Relaxed structures from a DFT study of SiH2Cl2 adsorbed on Mo(111)

They can include metastable forms and reference structures, such as a clean host or a free molecule. Learned potentials proposed many of the starting structures, and made any amorphous part.

A slab (Cl2H2Mo84Si), relaxed in rev-vdW-DF2 with the first 42 atoms held:
89
Lattice="11.7814 0 0 -5.8907 10.203 0 0 0 25" pbc="T T F"
Mo 9.257 0.486 6
Mo 1.683 1.943 6
Mo 5.891 3.401 6
Mo -1.683 4.859 6
Mo 2.525 6.316 6
Mo 6.732 7.774 6
Mo -0.841 9.231 6
Mo 6.732 0.972 6.909
Mo -0.841 2.429 6.909
Mo 3.366 3.887 6.909
Mo 7.574 5.344 6.909
Mo 0 6.802 6.909
Mo 4.208 8.26 6.909
Mo -3.366 9.717 6.909
Mo 0 0 7.818
Mo 4.208 1.458 7.818
Mo 8.415 2.915 7.818
Mo 0.842 4.373 7.818
Mo 5.049 5.83 7.818
Mo -2.525 7.288 7.818
Mo 1.683 8.745 7.818
Mo 9.257 0.486 8.727
Mo 1.683 1.943 8.727
Mo 5.891 3.401 8.727
Mo -1.683 4.859 8.727
Mo 2.525 6.316 8.727
Mo 6.732 7.774 8.727
Mo -0.841 9.231 8.727
Mo 6.732 0.972 9.636
Mo -0.841 2.429 9.636
Mo 3.366 3.887 9.636
Mo 7.574 5.344 9.636
Mo 0 6.802 9.636
Mo 4.208 8.26 9.636
Mo -3.366 9.717 9.636
Mo 0 0 10.545
Mo 4.208 1.458 10.545
Mo 8.415 2.915 10.545
Mo 0.842 4.373 10.545
Mo 5.049 5.83 10.545
Mo -2.525 7.288 10.545
Mo 1.683 8.745 10.545
Mo 9.259 0.481 11.469
Mo 1.683 1.944 11.475
Mo 5.885 3.396 11.461
Mo -1.676 4.857 11.459
Mo 2.517 6.317 11.467
Mo 6.73 7.779 11.464
Mo -0.836 9.237 11.467
Mo 7.576 5.329 12.324
Mo 6.737 0.971 12.402
Mo -0.846 2.422 12.402
Mo 3.364 3.889 12.4
Mo -0.007 6.803 12.397
Mo 4.204 8.248 12.404
Mo -3.364 9.708 12.405
Mo -2.534 7.281 13.249
Mo 11.776 0 13.306
Mo 4.201 1.455 13.302
Mo 8.409 2.922 13.256
Mo 0.838 4.371 13.304
Mo 5.05 5.826 13.254
Mo 1.678 8.748 13.302
Mo 5.883 3.39 14.23
Mo -1.685 4.851 14.225
Mo 6.722 7.768 14.236
Mo 9.241 0.511 14.284
Mo 1.679 1.941 14.296
Mo 2.526 6.316 14.289
Mo -0.865 9.217 14.287
Mo 7.568 5.337 14.934
Mo 6.748 1.003 15.031
Mo -0.89 2.44 15.036
Mo 3.386 3.909 15.04
Mo -0.042 6.801 15.031
Mo 4.213 8.236 15.03
Mo -3.367 9.675 15.036
Mo 4.204 1.44 15.743
Mo 0.835 4.371 15.744
Mo 1.67 8.745 15.741
Mo 5.881 10.198 15.747
Mo 8.4 2.937 15.848
Mo 5.012 5.791 15.844
Mo -2.501 7.263 15.841
Si 7.36 5.852 17.358
H 5.727 5.277 17.493
H -2.806 6.456 17.505
Cl 8.051 3.893 18.224
Cl 6.902 7.104 18.991

A slab (Cl2H2Mo84Si), relaxed in rev-vdW-DF2 with the first 42 atoms held:
89
Lattice="11.7814 0 0 -5.8907 10.203 0 0 0 25" pbc="T T F"
Mo 9.257 0.486 6
Mo 1.683 1.943 6
Mo 5.891 3.401 6
Mo -1.683 4.859 6
Mo 2.525 6.316 6
Mo 6.732 7.774 6
Mo -0.841 9.231 6
Mo 6.732 0.972 6.909
Mo -0.841 2.429 6.909
Mo 3.366 3.887 6.909
Mo 7.574 5.344 6.909
Mo 0 6.802 6.909
Mo 4.208 8.26 6.909
Mo -3.366 9.717 6.909
Mo 0 0 7.818
Mo 4.208 1.458 7.818
Mo 8.415 2.915 7.818
Mo 0.842 4.373 7.818
Mo 5.049 5.83 7.818
Mo -2.525 7.288 7.818
Mo 1.683 8.745 7.818
Mo 9.257 0.486 8.727
Mo 1.683 1.943 8.727
Mo 5.891 3.401 8.727
Mo -1.683 4.859 8.727
Mo 2.525 6.316 8.727
Mo 6.732 7.774 8.727
Mo -0.841 9.231 8.727
Mo 6.732 0.972 9.636
Mo -0.841 2.429 9.636
Mo 3.366 3.887 9.636
Mo 7.574 5.344 9.636
Mo 0 6.802 9.636
Mo 4.208 8.26 9.636
Mo -3.366 9.717 9.636
Mo 0 0 10.545
Mo 4.208 1.458 10.545
Mo 8.415 2.915 10.545
Mo 0.842 4.373 10.545
Mo 5.049 5.83 10.545
Mo -2.525 7.288 10.545
Mo 1.683 8.745 10.545
Mo 9.259 0.478 11.462
Mo 1.682 1.941 11.469
Mo 5.88 3.401 11.463
Mo -1.675 4.864 11.463
Mo 2.524 6.314 11.466
Mo 6.733 7.772 11.467
Mo -0.84 9.234 11.471
Mo 4.206 8.248 12.341
Mo 6.732 0.963 12.396
Mo -0.843 2.419 12.393
Mo 3.364 3.885 12.399
Mo 7.571 5.336 12.396
Mo -0.001 6.804 12.405
Mo -3.37 9.72 12.404
Mo 8.409 2.916 13.222
Mo 4.211 1.454 13.301
Mo 0.828 4.365 13.301
Mo 5.049 5.834 13.301
Mo -2.531 7.285 13.3
Mo 1.693 8.742 13.301
Mo 5.875 10.188 13.298
Mo 9.242 0.506 14.196
Mo -1.712 4.828 14.249
Mo 6.741 7.797 14.249
Mo 1.678 1.927 14.271
Mo 5.909 3.398 14.259
Mo 2.491 6.318 14.253
Mo -0.833 9.214 14.273
Mo 6.748 0.991 15.037
Mo -0.877 2.424 15.036
Mo 3.36 3.896 15.014
Mo 7.57 5.325 15.025
Mo -0.019 6.795 15.03
Mo 4.215 8.214 15.023
Mo -3.367 9.722 15.032
Mo 4.188 1.455 15.746
Mo 0.838 4.358 15.746
Mo -2.527 7.283 15.749
Mo -0.019 0.058 15.825
Mo 5.04 5.815 15.765
Mo 1.649 8.778 15.826
Mo 8.389 2.927 15.875
Si 3.857 9.241 17.236
H 10.562 0.431 17.344
H 2.356 9.83 17.344
Cl 8.413 2.88 18.168
Cl 4.124 8.476 19.166

A slab (Cl2H2Mo84Si), relaxed in rev-vdW-DF2 with the first 42 atoms held:
89
Lattice="11.7814 0 0 -5.8907 10.203 0 0 0 25" pbc="T T F"
Mo 9.257 0.486 6
Mo 1.683 1.943 6
Mo 5.891 3.401 6
Mo -1.683 4.859 6
Mo 2.525 6.316 6
Mo 6.732 7.774 6
Mo -0.841 9.231 6
Mo 6.732 0.972 6.909
Mo -0.841 2.429 6.909
Mo 3.366 3.887 6.909
Mo 7.574 5.344 6.909
Mo 0 6.802 6.909
Mo 4.208 8.26 6.909
Mo -3.366 9.717 6.909
Mo 0 0 7.818
Mo 4.208 1.458 7.818
Mo 8.415 2.915 7.818
Mo 0.842 4.373 7.818
Mo 5.049 5.83 7.818
Mo -2.525 7.288 7.818
Mo 1.683 8.745 7.818
Mo 9.257 0.486 8.727
Mo 1.683 1.943 8.727
Mo 5.891 3.401 8.727
Mo -1.683 4.859 8.727
Mo 2.525 6.316 8.727
Mo 6.732 7.774 8.727
Mo -0.841 9.231 8.727
Mo 6.732 0.972 9.636
Mo -0.841 2.429 9.636
Mo 3.366 3.887 9.636
Mo 7.574 5.344 9.636
Mo 0 6.802 9.636
Mo 4.208 8.26 9.636
Mo -3.366 9.717 9.636
Mo 0 0 10.545
Mo 4.208 1.458 10.545
Mo 8.415 2.915 10.545
Mo 0.842 4.373 10.545
Mo 5.049 5.83 10.545
Mo -2.525 7.288 10.545
Mo 1.683 8.745 10.545
Mo 9.255 0.481 11.47
Mo 1.682 1.942 11.472
Mo 5.891 3.4 11.466
Mo -1.682 4.855 11.46
Mo 2.525 6.317 11.469
Mo 6.73 7.775 11.473
Mo -0.842 9.234 11.469
Mo 7.575 5.344 12.32
Mo 6.73 0.965 12.394
Mo -0.845 2.421 12.395
Mo 3.356 3.892 12.357
Mo -0.007 6.804 12.391
Mo 4.207 8.241 12.402
Mo -3.36 9.709 12.411
Mo 4.192 1.471 13.31
Mo 8.412 2.918 13.302
Mo 0.845 4.375 13.302
Mo 5.059 5.813 13.311
Mo -2.539 7.272 13.273
Mo 1.682 8.746 13.306
Mo 5.885 10.19 13.306
Mo 5.87 3.403 14.185
Mo -1.665 4.875 14.228
Mo 6.713 7.756 14.232
Mo 9.245 0.482 14.279
Mo 1.677 1.942 14.252
Mo 2.536 6.303 14.257
Mo -0.866 9.23 14.265
Mo 6.703 0.988 15.024
Mo -0.849 2.43 15.022
Mo 3.335 3.894 15.046
Mo 7.588 5.326 15.023
Mo -0.029 6.814 15.029
Mo -3.353 9.708 15.039
Mo 4.21 8.22 15.056
Mo 11.763 0.001 15.743
Mo 1.661 8.74 15.745
Mo 4.247 1.488 15.8
Mo 8.42 2.914 15.76
Mo 0.766 4.389 15.761
Mo 4.987 5.828 15.898
Mo -2.531 7.296 15.851
Cl 4.046 3.658 17.411
Si 7.225 5.719 17.398
H 5.759 6.375 17.605
Cl -3.426 7.52 18.21
H 7.338 4.921 18.663
